Relaxed structures from a DFT study of Mn on Si's site in SiC (P63mc)

They can include metastable forms and reference structures, such as a clean host or a free molecule. Learned potentials proposed many of the starting structures, and made any amorphous part.

A periodic cell (C48MnSi47, charge +1, atomic moments summing to 2 μB), relaxed in r2SCAN:
96
Lattice="0 0 10.0772 9.2335 5.3309 0 0 10.6619 0" pbc="T T T"
C 1.549 2.671 1.88
C 4.609 2.662 1.887
C -0.001 5.342 1.885
C 3.071 5.327 1.886
C 6.146 5.325 1.887
C 1.539 8.002 1.886
C 4.619 7.993 1.887
C 7.676 8.008 1.879
C 0.001 10.641 1.88
C 3.088 10.655 1.885
C 6.16 10.659 1.886
C 7.693 13.33 1.887
Si 4.606 4.437 2.523
Si 7.668 4.439 2.533
Si 1.525 4.465 2.533
Si 3.078 7.108 2.525
Si 6.139 7.087 2.533
Mn 9.229 7.106 2.514
Si 1.566 9.769 2.533
Si 4.625 9.766 2.522
Si 7.705 9.798 2.533
Si 3.092 12.415 2.533
Si 6.155 12.438 2.525
Si 9.231 12.449 2.522
C 1.539 4.449 4.417
C 4.613 4.441 4.415
C 3.078 7.107 4.415
C 6.147 7.105 4.417
C 9.232 7.107 4.422
C 1.545 9.766 4.417
C 4.619 9.771 4.415
C 7.692 9.782 4.417
C 3.084 12.435 4.416
C 6.154 12.439 4.415
C 9.232 12.442 4.415
C 7.688 15.098 4.417
Si 1.563 2.679 5.031
Si 4.621 2.667 5.044
Si 0 5.339 5.044
Si 3.081 5.334 5.044
Si 6.149 5.327 5.045
Si 1.54 7.99 5.044
Si 4.612 7.997 5.044
Si 7.67 8.011 5.03
Si 0.001 10.632 5.03
Si 3.084 10.658 5.044
Si 6.152 10.666 5.044
Si 7.692 13.322 5.044
C 0.001 0.003 6.918
C 1.535 2.663 6.918
C 4.616 2.664 6.93
C -0.001 5.335 6.926
C 3.078 5.331 6.93
C 6.153 5.329 6.927
C 1.539 7.996 6.929
C 4.618 7.995 6.929
C 7.699 7.995 6.917
C 3.081 10.658 6.926
C 6.156 10.662 6.929
C 7.693 13.328 6.93
Si 0.001 3.56 7.545
Si 7.692 6.217 7.545
Si 1.545 11.547 7.544
Si 3.079 3.555 7.552
Si 6.154 3.553 7.559
Si 1.54 6.22 7.559
Si 4.617 6.219 7.559
Si 0.001 8.883 7.551
Si 3.08 8.883 7.559
Si 6.157 8.885 7.551
Si 4.618 11.55 7.559
Si 7.695 11.552 7.559
C 0.001 3.559 9.442
C 7.693 6.217 9.442
C 1.545 11.548 9.441
C 3.075 3.552 9.454
C 6.153 3.553 9.454
C 1.539 6.223 9.454
C 4.616 6.217 9.454
C 0 8.889 9.453
C 3.082 8.884 9.453
C 6.16 8.883 9.453
C 4.62 11.548 9.453
C 7.695 11.553 9.453
Si 0.001 0.01 10.046
Si 1.528 2.659 10.046
Si 7.704 7.991 10.045
Si -0.001 5.338 10.071
Si 3.074 5.332 10.074
Si 6.151 5.328 10.073
Si 1.542 8 10.074
Si 4.618 7.993 10.075
Si 3.083 10.658 10.072
Si 6.159 10.662 10.074
Si 4.614 13.322 10.075
Si 7.691 13.33 10.075

A periodic cell (C48MnSi47, charge -1, atomic moments summing to 3.5 μB), relaxed in r2SCAN:
96
Lattice="0 0 10.0772 9.2335 5.3309 0 0 10.6619 0" pbc="T T T"
Si 1.552 2.677 0.014
Si 4.621 2.67 0.002
Si 0.001 5.323 0.003
Si 3.084 5.334 0.002
Si 6.157 5.332 0
Si 1.535 7.994 0
Si 4.612 8.003 0
Si 3.069 10.668 0.004
Si 7.696 13.32 0.002
C 7.6 8.018 1.831
C 9.196 15.895 1.844
C 1.643 2.736 1.852
C 0.004 5.325 1.89
C 6.149 5.325 1.886
C 3.088 5.354 1.888
C 1.533 7.993 1.888
C 4.599 8.004 1.887
C 3.069 10.67 1.891
C 6.147 10.658 1.886
C 4.635 13.325 1.888
C 7.687 13.304 1.888
Si 3.078 1.798 2.517
Si 1.558 4.441 2.516
Si 4.614 4.442 2.515
Si 3.075 7.115 2.518
Si 6.145 7.105 2.512
Mn 9.228 7.105 2.508
Si 1.525 9.776 2.52
Si 4.605 9.775 2.516
Si 7.694 9.763 2.514
Si 6.157 12.43 2.518
Si 9.228 12.431 2.517
Si 7.685 15.09 2.516
C 3.082 1.781 4.417
C 1.545 4.443 4.416
C 4.618 4.442 4.412
C -0.001 7.103 4.413
C 3.077 7.11 4.412
C 6.155 7.108 4.41
C 1.534 9.773 4.416
C 4.613 9.774 4.413
C 7.695 9.766 4.412
C 6.157 12.434 4.412
C 7.694 15.1 4.414
C 0.011 1.774 4.537
Si 0.004 5.323 5.034
Si 3.079 5.331 5.035
Si 6.16 5.332 5.033
Si 1.538 7.998 5.034
Si 4.619 7.996 5.033
Si 7.709 7.983 5.046
Si 3.073 10.668 5.035
Si 6.158 10.657 5.032
Si 4.619 13.326 5.035
Si 7.695 13.326 5.035
Si 1.534 2.661 5.053
Si 9.23 5.343 5.051
C 1.557 2.675 6.947
C 0.002 5.328 6.924
C 3.084 5.336 6.922
C 6.157 5.331 6.922
C 1.54 7.992 6.922
C 4.612 7.998 6.921
C 7.685 8.002 6.941
C 0.001 10.646 6.944
C 3.076 10.664 6.926
C 6.153 10.663 6.921
C 4.624 13.328 6.922
C 7.695 13.32 6.923
Si 1.537 0.893 7.566
Si 0.005 3.55 7.563
Si 3.091 3.561 7.561
Si 1.542 6.216 7.556
Si 4.621 6.223 7.555
Si 7.697 6.219 7.557
Si 0.001 8.876 7.558
Si 3.075 8.887 7.556
Si 6.15 8.888 7.554
Si 7.696 11.545 7.555
Si 4.616 11.553 7.556
Si 6.162 14.216 7.556
C 3.099 3.566 9.44
C 4.622 6.227 9.45
C 7.691 6.218 9.444
C 0 8.867 9.441
C 6.14 8.895 9.436
C 1.535 0.894 9.458
C 0.002 3.552 9.454
C 1.541 6.216 9.452
C 3.072 8.889 9.451
C 7.695 11.543 9.451
C 4.614 11.554 9.452
C 6.164 14.216 9.45
Si 7.684 7.996 10.065
Si 6.15 10.66 10.076
Si 9.225 15.986 10.073

A periodic cell (C48MnSi47, charge -3, atomic moments summing to 2.6 μB), relaxed in r2SCAN:
96
Lattice="0 0 10.0772 9.2335 5.3309 0 0 10.6619 0" pbc="T T T"
Si 0.002 0.009 0.014
Si 1.555 2.67 0.01
Si 4.622 2.674 0.005
Si 0.005 5.329 0.005
Si 3.087 5.332 0.004
Si 6.167 5.335 0.002
Si 1.538 8.001 0.005
Si 4.621 8.004 0.004
Si 7.684 7.999 0.009
Si 3.074 10.668 0.005
Si 6.156 10.663 0.003
Si 7.704 13.33 0.006
C 1.682 2.722 1.823
C 7.553 8.051 1.82
C 0.001 5.33 1.886
C 3.082 5.346 1.893
C 6.151 5.326 1.889
C 1.537 7.99 1.892
C 4.589 7.997 1.89
C 3.079 10.662 1.891
C 6.149 10.669 1.891
C 4.644 13.323 1.891
C 7.691 13.314 1.892
C 9.231 15.908 1.851
Mn 0.005 1.831 2.528
Si 3.076 1.791 2.51
Si 1.532 4.404 2.516
Si 4.615 4.437 2.514
Si 7.712 4.454 2.512
Si 3.066 7.111 2.515
Si 6.157 7.119 2.503
Si 7.702 9.731 2.512
Si 1.52 9.784 2.516
Si 4.611 9.772 2.515
Si 6.16 12.433 2.513
Si 9.231 12.433 2.513
C 1.538 4.436 4.418
C 4.615 4.438 4.412
C 3.072 7.106 4.41
C 6.146 7.107 4.407
C 1.532 9.769 4.416
C 4.613 9.769 4.413
C 7.69 9.761 4.413
C 3.078 12.437 4.415
C 6.154 12.433 4.409
C 9.23 12.433 4.412
C 7.691 15.095 4.413
C 9.23 7.094 4.561
Si 3.073 5.327 5.034
Si 6.161 5.334 5.034
Si 1.536 7.996 5.035
Si 4.615 7.99 5.035
Si 7.709 7.974 5.048
Si 9.23 10.649 5.036
Si 3.071 10.663 5.035
Si 6.159 10.656 5.032
Si 4.615 13.32 5.036
Si 7.69 13.323 5.035
Si 1.519 2.648 5.05
Si 9.226 5.346 5.055
C 1.553 2.671 6.949
C 3.077 5.331 6.919
C 6.153 5.329 6.922
C 1.535 7.988 6.922
C 4.609 7.995 6.922
C 7.675 8.005 6.946
C 0 10.637 6.946
C 3.075 10.659 6.924
C 6.148 10.665 6.917
C 9.23 10.659 6.926
C 4.617 13.325 6.922
C 7.692 13.32 6.923
Si 6.157 3.556 7.55
Si -0.001 3.551 7.562
Si 3.089 3.561 7.56
Si 1.54 6.214 7.551
Si 4.618 6.218 7.55
Si 7.699 6.219 7.55
Si 0.002 8.875 7.563
Si 3.073 8.885 7.553
Si 6.146 8.894 7.557
Si 1.537 11.548 7.558
Si 7.692 11.545 7.552
Si 4.615 11.551 7.551
C 3.101 3.569 9.436
C 4.627 6.228 9.45
C 7.697 6.221 9.441
C 0.007 8.876 9.444
C 3.08 8.889 9.45
C 6.142 8.901 9.433
C 1.547 11.552 9.447
C 6.166 14.217 9.448
C 0.005 3.561 9.454
C 1.549 6.223 9.451
C 4.618 11.558 9.452
C 7.699 11.553 9.45

A periodic cell (C48MnSi47, charge -3, atomic moments summing to 3.9 μB), relaxed in r2SCAN:
96
Lattice="0 0 10.0772 9.2335 5.3309 0 0 10.6619 0" pbc="T T T"
Si 1.561 2.678 0.015
Si 4.628 2.677 0.001
Si 0.005 5.322 0.003
Si 3.094 5.335 0.001
Si 6.171 5.34 0.003
Si 1.539 7.99 0.002
Si 4.617 8.008 0.002
Si 7.685 8.008 0.016
Si 0.005 10.647 0.017
Si 3.073 10.67 0.003
Si 6.151 10.665 0.002
Si 7.705 13.322 0.002
C 1.678 2.745 1.833
C 7.557 8.074 1.833
C 9.232 15.835 1.834
C -0.001 5.322 1.888
C 6.163 5.335 1.888
C 3.098 5.351 1.887
C 1.545 7.967 1.889
C 4.589 8.004 1.888
C 3.07 10.665 1.888
C 6.134 10.681 1.889
C 4.645 13.333 1.887
C 7.688 13.299 1.888
Mn 0.003 1.779 2.517
Si 3.074 1.798 2.509
Si 1.555 4.428 2.509
Si 4.625 4.447 2.515
Si 3.076 7.108 2.517
Si 6.158 7.129 2.51
Si 1.516 9.763 2.509
Si 4.603 9.778 2.515
Si 7.675 9.758 2.509
Si 6.154 12.437 2.517
Si 9.231 12.425 2.515
Si 7.714 15.096 2.51
C 3.073 1.778 4.412
C 1.537 4.437 4.412
C 4.614 4.441 4.412
C 3.073 7.106 4.412
C 6.15 7.11 4.413
C 1.531 9.767 4.412
C 4.608 9.773 4.412
C 7.685 9.769 4.412
C 6.151 12.436 4.412
C 9.229 12.432 4.412
C 7.693 15.098 4.413
C 9.227 7.104 4.572
Si 4.611 2.662 5.036
Si 3.072 5.327 5.036
Si 6.161 5.334 5.035
Si 1.534 7.996 5.035
Si 4.614 7.993 5.035
Si 9.23 10.649 5.035
Si 3.065 10.665 5.035
Si 6.153 10.658 5.035
Si 7.691 13.327 5.035
Si 1.518 2.653 5.056
Si 9.229 5.348 5.056
Si 7.708 7.983 5.055
C 3.08 5.333 6.922
C 6.156 5.331 6.924
C 1.535 7.986 6.921
C 4.606 7.997 6.922
C 3.07 10.661 6.925
C 6.145 10.664 6.921
C 9.229 10.655 6.925
C 4.62 13.328 6.922
C 7.69 13.317 6.921
C 1.553 2.673 6.953
C 7.674 8.005 6.951
C 9.231 15.97 6.951
Si 6.161 3.556 7.549
Si 1.539 6.212 7.548
Si 4.622 6.222 7.549
Si 3.071 8.886 7.55
Si 7.692 11.543 7.549
Si 4.611 11.553 7.548
Si 1.534 0.89 7.563
Si -0.001 3.548 7.563
Si 3.09 3.56 7.555
Si 7.7 6.222 7.563
Si 0 8.871 7.555
Si 6.144 8.89 7.555
C 3.109 3.571 9.433
C 1.549 6.214 9.448
C 4.631 6.231 9.448
C 0.008 8.862 9.433
C 3.075 8.891 9.448
C 6.141 8.902 9.432
C 7.699 11.545 9.448
C 4.618 11.561 9.448
C 6.173 14.222 9.448
C 1.544 0.894 9.455
C 0.008 3.555 9.455
C 7.705 6.225 9.455

A periodic cell (C48MnSi47, charge -2, atomic moments summing to 4.2 μB), relaxed in r2SCAN:
96
Lattice="0 0 10.0772 9.2335 5.3309 0 0 10.6619 0" pbc="T T T"
Si 1.554 2.674 0.02
Si 4.622 2.673 0.005
Si -0.001 5.32 0.007
Si 3.088 5.331 0.005
Si 6.166 5.336 0.006
Si 1.534 7.987 0.005
Si 4.612 8.005 0.005
Si 7.679 8.005 0.019
Si 0 10.644 0.019
Si 3.068 10.667 0.007
Si 6.146 10.662 0.005
Si 7.7 13.319 0.005
C 1.675 2.744 1.836
C 7.557 8.075 1.834
C -0.001 10.503 1.835
C 6.162 5.335 1.889
C 3.097 5.35 1.889
C 1.545 7.968 1.89
C 4.588 8.003 1.889
C 3.07 10.665 1.89
C 6.134 10.681 1.89
C 9.232 10.653 1.89
C 4.643 13.334 1.889
C 7.686 13.299 1.889
Si 3.074 1.798 2.506
Si 1.555 4.428 2.506
Si 4.624 4.447 2.511
Si 3.075 7.107 2.513
Si 6.157 7.129 2.505
Mn 9.231 7.107 2.513
Si 1.517 9.763 2.505
Si 4.604 9.778 2.511
Si 7.675 9.759 2.505
Si 6.154 12.437 2.513
Si 9.231 12.426 2.511
Si 7.713 15.095 2.505
C 3.079 1.781 4.413
C 1.542 4.441 4.413
C 4.62 4.444 4.412
C 3.077 7.107 4.411
C 6.153 7.112 4.412
C 1.535 9.768 4.412
C 4.611 9.775 4.412
C 7.689 9.772 4.412
C 6.154 12.438 4.411
C 9.232 12.433 4.411
C 7.697 15.1 4.412
C -0.001 1.777 4.572
Si 0 0.018 5.049
Si 4.615 2.665 5.03
Si -0.001 5.32 5.029
Si 3.077 5.329 5.03
Si 6.165 5.336 5.028
Si 1.538 7.997 5.03
Si 4.618 7.996 5.029
Si 7.711 7.987 5.049
Si 3.068 10.666 5.029
Si 6.156 10.66 5.03
Si 7.695 13.328 5.029
Si 1.523 2.656 5.051
C 3.084 5.335 6.92
C 6.16 5.333 6.922
C 1.54 7.987 6.919
C 4.61 7.999 6.919
C 7.677 8.007 6.949
C 0.001 10.641 6.949
C 3.074 10.662 6.923
C 6.149 10.667 6.919
C 9.232 10.657 6.923
C 4.624 13.33 6.92
C 7.694 13.319 6.919
C 1.556 2.675 6.95
Si 1.535 0.891 7.569
Si 0.001 3.548 7.569
Si 3.09 3.56 7.561
Si 1.541 6.212 7.556
Si 4.622 6.223 7.555
Si 7.702 6.223 7.568
Si 0.001 8.871 7.56
Si 3.073 8.885 7.556
Si 6.145 8.892 7.56
Si 7.693 11.545 7.556
Si 4.612 11.555 7.556
Si 6.163 14.218 7.555
C 3.102 3.567 9.435
C 1.543 6.21 9.45
C 4.624 6.227 9.45
C 0.002 8.858 9.433
C 3.07 8.887 9.45
C 6.134 8.899 9.433
C 7.693 11.542 9.45
C 4.611 11.557 9.45
C 6.167 14.218 9.45
C 1.538 0.89 9.457
C 0.001 3.552 9.456
C 7.699 6.221 9.456

A periodic cell (C48MnSi47, atomic moments summing to 2.8 μB), relaxed in r2SCAN:
96
Lattice="0 0 10.0772 9.2335 5.3309 0 0 10.6619 0" pbc="T T T"
Si 6.161 5.332 0.001
Si 1.544 7.996 -0.001
Si 4.618 7.997 0.003
Si 6.159 10.665 0.001
Si 7.697 13.327 0.001
C 1.607 2.693 1.816
C 0.002 5.333 1.886
C 3.084 5.334 1.882
C 6.156 5.332 1.891
C 1.54 7.996 1.887
C 4.611 7.997 1.89
C 7.648 8.018 1.884
C 0.006 10.617 1.869
C 3.085 10.659 1.885
C 6.157 10.663 1.888
C 4.626 13.328 1.882
C 7.697 13.323 1.889
Mn 0.02 1.789 2.527
Si 1.541 4.444 2.508
Si 4.617 4.441 2.518
Si 7.686 4.44 2.531
Si 0 7.109 2.52
Si 3.078 7.109 2.522
Si 6.145 7.102 2.535
Si 1.555 9.772 2.528
Si 4.619 9.771 2.52
Si 7.698 9.786 2.533
Si 3.086 12.436 2.507
Si 6.158 12.439 2.522
C 3.07 1.775 4.404
C 1.533 4.439 4.404
C 4.612 4.441 4.412
C 3.07 7.107 4.413
C 6.139 7.106 4.423
C 1.532 9.771 4.419
C 4.611 9.772 4.415
C 7.686 9.772 4.422
C 6.149 12.435 4.413
C 9.228 12.435 4.415
C 7.684 15.095 4.421
C 9.185 7.091 4.491
Si 1.527 2.661 5.026
Si 4.611 2.663 5.032
Si 3.073 5.329 5.032
Si 6.149 5.329 5.043
Si 1.533 7.993 5.04
Si 4.607 7.996 5.043
Si 3.073 10.662 5.037
Si 6.149 10.661 5.042
Si 9.23 10.657 5.038
Si 7.689 13.32 5.041
Si 7.671 7.994 5.058
Si 9.217 15.98 5.053
C 1.537 2.664 6.918
C -0.001 5.33 6.924
C 3.078 5.334 6.918
C 6.154 5.33 6.928
C 1.537 7.994 6.927
C 4.611 7.998 6.93
C 7.681 8.001 6.944
C 3.077 10.661 6.923
C 6.151 10.663 6.929
C 4.619 13.326 6.918
C 7.693 13.322 6.928
C 9.231 15.981 6.94
Si 3.083 3.558 7.54
Si 1.54 6.217 7.555
Si 4.617 6.221 7.556
Si 7.693 6.219 7.56
Si 3.075 8.885 7.558
Si 6.149 8.888 7.564
Si 9.231 8.885 7.552
Si 1.54 11.548 7.551
Si 7.694 11.547 7.558
Si 4.615 11.552 7.555
Si 6.157 14.215 7.556
Si 9.232 14.208 7.561
C 0.01 3.557 9.445
C 3.098 3.564 9.423
C 1.55 11.553 9.441
C 1.544 6.219 9.451
C 4.625 6.223 9.452
C 7.702 6.221 9.455
C 0.005 8.88 9.454
C 3.081 8.887 9.453
C 6.155 8.889 9.458
C 4.62 11.553 9.451
C 7.699 11.55 9.453
C 6.164 14.218 9.451
Si 1.56 2.672 10.047
Si 4.622 2.67 10.07
Si 0.004 5.331 10.074
Si 3.085 5.331 10.069
Si 7.707 7.999 10.069
Si 0.013 10.668 10.064
Si 3.082 10.663 10.073

A periodic cell (C92MnSi91, charge +1, atomic moments summing to 2 μB), relaxed in r2SCAN:
184
Lattice="1.5389 7.9964 10.0772 10.7724 7.9964 0 -9.2335 10.6619 0" pbc="T T T"
Si -1.532 2.69 0.012
Si 1.532 2.69 0.012
Si -3.073 5.335 0.002
Si 0 5.343 -0.001
Si 3.073 5.336 0.001
Si 6.144 5.325 0.002
Si -4.605 7.992 0.002
Si 4.612 7.995 0
Si 7.677 7.979 0.012
Si -6.136 10.643 0.014
Si -3.074 10.659 0.001
Si 6.156 10.664 0.002
Si -4.618 13.326 0.003
Si -1.545 13.326 0.001
Si 1.539 13.326 0.001
Si 4.624 13.326 0.002
Si -0.026 15.985 0.013
Si 3.102 15.986 0.013
C 1.541 2.671 1.89
C 0.001 5.334 1.887
C 3.077 5.332 1.888
C -4.613 7.995 1.889
C -1.538 7.999 1.886
C 1.54 7.999 1.886
C 4.617 7.997 1.887
C 7.689 7.995 1.89
C -6.15 10.66 1.891
C -3.077 10.661 1.888
C 0.001 10.664 1.884
C 3.08 10.664 1.885
C 6.158 10.662 1.888
C 9.232 10.668 1.89
C -4.618 13.326 1.889
C -1.541 13.326 1.888
C 1.54 13.328 1.887
C 4.62 13.326 1.888
C 7.697 13.329 1.889
C -3.081 15.99 1.889
C -0.005 15.987 1.891
C 3.082 15.986 1.89
C 1.539 18.657 1.893
Si -1.538 4.452 2.524
Si 1.54 4.451 2.523
Si -3.073 7.11 2.521
Si 0.001 7.113 2.516
Si 3.077 7.11 2.516
Si 6.147 7.104 2.523
Si -4.607 9.77 2.525
Si -1.536 9.775 2.517
Si 1.54 9.777 2.514
Si 4.616 9.774 2.517
Si 7.691 9.775 2.522
Si 10.772 9.797 2.516
Si -6.152 12.44 2.523
Si -3.078 12.437 2.52
Si -0.001 12.438 2.518
Si 3.08 12.438 2.518
Si 6.159 12.439 2.52
Si -4.621 15.103 2.521
Si -1.547 15.097 2.524
Si 1.539 15.099 2.522
Si 4.626 15.098 2.524
Si -0.022 17.756 2.516
Si 3.099 17.756 2.516
C 1.539 4.444 4.415
C 0 7.109 4.411
C 3.078 7.109 4.411
C -4.616 9.773 4.415
C -1.539 9.775 4.412
C 1.539 9.775 4.41
C 4.617 9.774 4.412
C 7.694 9.774 4.412
C -6.155 12.439 4.413
C -3.079 12.439 4.414
C -0.001 12.439 4.412
C 3.079 12.439 4.413
C 6.157 12.44 4.414
C 9.234 12.441 4.416
C -4.618 15.105 4.415
C -1.541 15.103 4.415
C 1.538 15.103 4.412
C 4.618 15.104 4.415
C 7.695 15.105 4.415
C -3.079 17.769 4.415
C 0 17.77 4.409
C 3.076 17.77 4.408
C 1.538 20.434 4.408
Si 0 5.334 5.035
Si -1.539 7.998 5.033
Si 1.539 7.999 5.022
Si 4.616 7.997 5.033
Si -3.078 10.663 5.038
Si 0 10.663 5.031
Si 3.078 10.663 5.032
Si 6.154 10.664 5.037
Si 9.23 10.664 5.036
Si -4.615 13.328 5.038
Si -1.54 13.326 5.038
Si 1.539 13.325 5.036
Si 4.617 13.327 5.039
Si 7.693 13.329 5.039
Si -6.155 15.995 5.034
Si -3.079 15.992 5.039
Si -0.001 15.989 5.036
Si 3.077 15.989 5.036
Si 6.156 15.992 5.04
Si -1.542 18.66 5.037
Si 1.539 18.658 5.035
Si 4.619 18.659 5.037
Si 3.08 21.325 5.036
C 1.539 7.997 6.922
C -3.077 10.663 6.927
C 0.001 10.664 6.926
C 3.078 10.664 6.926
C 6.156 10.662 6.926
C -4.617 13.328 6.927
C -1.539 13.327 6.927
C 1.539 13.328 6.925
C 4.617 13.327 6.927
C 7.694 13.327 6.928
C 10.771 13.328 6.928
C -6.154 15.993 6.928
C -3.077 15.993 6.927
C 0 15.994 6.923
C 3.078 15.994 6.923
C 6.157 15.993 6.928
C 9.233 15.992 6.927
C -4.616 18.658 6.927
C -1.539 18.66 6.925
C 1.539 18.66 6.921
C 4.617 18.66 6.924
C 0.001 21.325 6.924
C 3.078 21.325 6.924
Si -0.002 8.888 7.533
Si 3.08 8.887 7.533
Si -7.694 16.879 7.535
Si -1.541 11.551 7.556
Si 1.539 11.555 7.553
Si 4.619 11.552 7.555
Si 7.694 11.55 7.558
Si -3.077 14.215 7.557
Si 0 14.217 7.555
Si 3.078 14.217 7.555
Si 6.155 14.216 7.557
Si 9.23 14.215 7.555
Si -4.613 16.88 7.555
Si -1.537 16.882 7.555
Si 1.539 16.883 7.553
Si 4.617 16.883 7.555
Si 7.693 16.884 7.555
Si -3.076 19.549 7.555
Si 0.001 19.548 7.554
Si 3.078 19.547 7.555
Si 6.155 19.548 7.557
Si 1.54 22.21 7.555
Si 4.617 22.21 7.556
C 3.103 8.899 9.442
C -1.536 16.882 9.45
C 1.54 16.884 9.448
C 4.619 16.884 9.45
C 10.748 16.896 9.442
C 0 19.549 9.449
C 3.079 19.55 9.45
C 3.076 24.849 9.444
C -1.537 11.549 9.452
C 4.616 11.549 9.452
C 1.539 11.559 9.451
C -3.073 14.214 9.452
C 0.001 14.22 9.45
C 3.077 14.22 9.45
C 6.152 14.214 9.452
C 9.225 14.212 9.452
C -4.61 16.876 9.452
C 7.696 16.882 9.452
C -3.08 19.546 9.452
C 6.158 19.549 9.452
C -1.543 22.21 9.453
C 1.539 22.213 9.451
C 4.617 22.213 9.451
Mn 1.54 7.997 10.055
Si 0.003 15.997 10.075
Si 3.078 15.997 10.074
Si 1.54 18.66 10.074
Si 4.618 18.66 10.075

A periodic cell (C92MnSi91, charge -1, atomic moments summing to 3.5 μB), relaxed in r2SCAN:
184
Lattice="1.5389 7.9964 10.0772 10.7724 7.9964 0 -9.2335 10.6619 0" pbc="T T T"
Si -3.085 5.343 0
Si 0 5.327 0
Si 3.087 5.341 0.002
Si -1.541 7.996 0.001
Si 1.534 7.995 0.002
Si 4.609 8.001 0.002
Si -3.067 10.659 0
Si 0.004 10.66 0.002
Si 3.079 10.659 0.001
Si -1.542 13.316 -0.001
C 1.544 2.672 1.888
C 0.001 5.332 1.891
C 3.08 5.336 1.892
C -4.617 7.998 1.889
C -1.538 7.996 1.892
C 1.538 7.995 1.892
C 4.612 7.997 1.892
C 7.688 7.997 1.888
C -6.147 10.664 1.888
C -3.072 10.66 1.89
C 0.003 10.659 1.892
C 3.077 10.66 1.891
C 6.156 10.662 1.888
C 9.229 10.67 1.888
C -4.615 13.328 1.889
C -1.54 13.323 1.889
C 1.54 13.326 1.888
C 4.619 13.323 1.889
C 7.692 13.332 1.889
C -3.077 15.994 1.887
C -0.003 15.985 1.889
C 3.082 15.985 1.888
C 1.537 18.657 1.96
Si -1.542 4.443 2.518
Si 1.542 4.442 2.519
Si -3.081 7.109 2.52
Si 0.001 7.106 2.526
Si 3.077 7.109 2.528
Si 6.156 7.11 2.517
Si -4.616 9.776 2.518
Si -1.538 9.772 2.523
Si 1.54 9.77 2.527
Si 4.619 9.774 2.521
Si 7.697 9.772 2.517
Si 10.773 9.78 2.508
Si -6.157 12.439 2.517
Si -3.077 12.438 2.52
Si 0.001 12.439 2.519
Si 3.078 12.439 2.519
Si 6.156 12.438 2.52
Si -4.614 15.105 2.518
Si -1.537 15.103 2.517
Si 1.54 15.106 2.516
Si 4.616 15.102 2.517
Si -0.005 17.767 2.508
Si 3.084 17.767 2.507
C 1.539 4.444 4.415
C 0.001 7.109 4.421
C 3.076 7.109 4.423
C -4.614 9.774 4.415
C -1.537 9.773 4.416
C 1.54 9.772 4.422
C 4.617 9.774 4.415
C 7.694 9.773 4.415
C -6.156 12.439 4.415
C -3.078 12.437 4.415
C 0.001 12.44 4.413
C 3.077 12.441 4.413
C 6.156 12.438 4.415
C 9.231 12.44 4.413
C -4.616 15.103 4.413
C -1.539 15.103 4.413
C 1.54 15.106 4.414
C 4.618 15.104 4.413
C 7.693 15.106 4.414
C -3.079 17.769 4.412
C -0.005 17.767 4.417
C 3.084 17.767 4.416
C 1.539 20.441 4.417
Si -0.001 5.329 5.042
Si -1.54 7.996 5.043
Si 4.618 7.996 5.041
Si -3.076 10.661 5.042
Si 0.001 10.665 5.043
Si 3.079 10.665 5.042
Si 6.156 10.661 5.042
Si 9.233 10.663 5.039
Si -4.617 13.327 5.039
Si -1.539 13.329 5.038
Si 1.539 13.33 5.039
Si 4.617 13.328 5.038
Si 7.694 13.328 5.04
Si -6.155 15.991 5.042
Si -3.078 15.993 5.037
Si -0.001 15.993 5.038
Si 3.079 15.994 5.038
Si 6.155 15.994 5.039
Si -1.54 18.657 5.038
Si 1.54 18.658 5.03
Si 4.618 18.659 5.039
Si 3.077 21.326 5.042
Si 1.539 7.996 5.063
C -3.075 10.662 6.93
C 0 10.671 6.922
C 3.08 10.671 6.922
C 6.155 10.662 6.93
C -4.612 13.325 6.926
C -1.538 13.332 6.926
C 1.539 13.331 6.927
C 4.617 13.333 6.926
C 7.693 13.329 6.927
C 10.768 13.323 6.923
C -6.149 15.988 6.923
C -3.076 15.993 6.925
C 0.001 15.993 6.928
C 3.077 15.993 6.928
C 6.152 15.994 6.926
C 9.227 15.991 6.923
C -4.608 18.656 6.921
C -1.536 18.656 6.927
C 1.541 18.656 6.925
C 4.619 18.657 6.929
C -0.003 21.321 6.927
C 3.078 21.324 6.932
C 1.54 7.998 6.958
Si -0.017 8.897 7.577
Si 3.098 8.897 7.577
Si -1.537 11.556 7.565
Si 1.54 11.551 7.561
Si 4.617 11.556 7.565
Si 7.694 11.551 7.56
Si -3.077 14.219 7.56
Si 0.001 14.217 7.561
Si 3.078 14.217 7.562
Si 6.155 14.219 7.561
Si 9.235 14.217 7.561
Si -7.693 16.861 7.577
Si -4.617 16.883 7.56
Si -1.539 16.88 7.561
Si 1.539 16.881 7.56
Si 4.615 16.881 7.562
Si 7.692 16.879 7.566
Si -3.074 19.544 7.565
Si 0.001 19.544 7.56
Si 3.079 19.547 7.559
Si 6.159 19.546 7.561
Si 1.535 22.211 7.565
Si 4.622 22.211 7.565
C 3.21 8.964 9.422
C 10.644 16.959 9.426
C 3.079 24.73 9.427
C -1.552 11.581 9.456
C 1.54 11.556 9.452
C 4.632 11.581 9.456
C -3.082 14.223 9.454
C 0.001 14.219 9.457
C 3.079 14.218 9.457
C 6.159 14.226 9.455
C 9.233 14.215 9.451
C -4.615 16.884 9.451
C -1.539 16.878 9.456
C 1.537 16.88 9.457
C 4.606 16.88 9.456
C 7.667 16.88 9.457
C -3.044 19.545 9.457
C 0.007 19.536 9.455
C 3.081 19.541 9.454
C 6.158 19.539 9.454
C -1.535 22.214 9.454
C 1.523 22.186 9.456
C 4.634 22.186 9.456
Mn 1.54 7.999 10.045
Si -0.013 10.668 10.07
Si 3.093 10.668 10.069
Si 7.7 13.332 10.074
Si -3.086 15.997 10.075
Si 9.225 16.003 10.07
Si -4.606 18.671 10.069
Si 7.699 18.656 10.074
Si -3.076 21.325 10.074
Si 3.078 21.323 10.073
Si 6.161 21.314 10.076
Si 1.543 23.976 10.071
Si 4.615 23.976 10.07
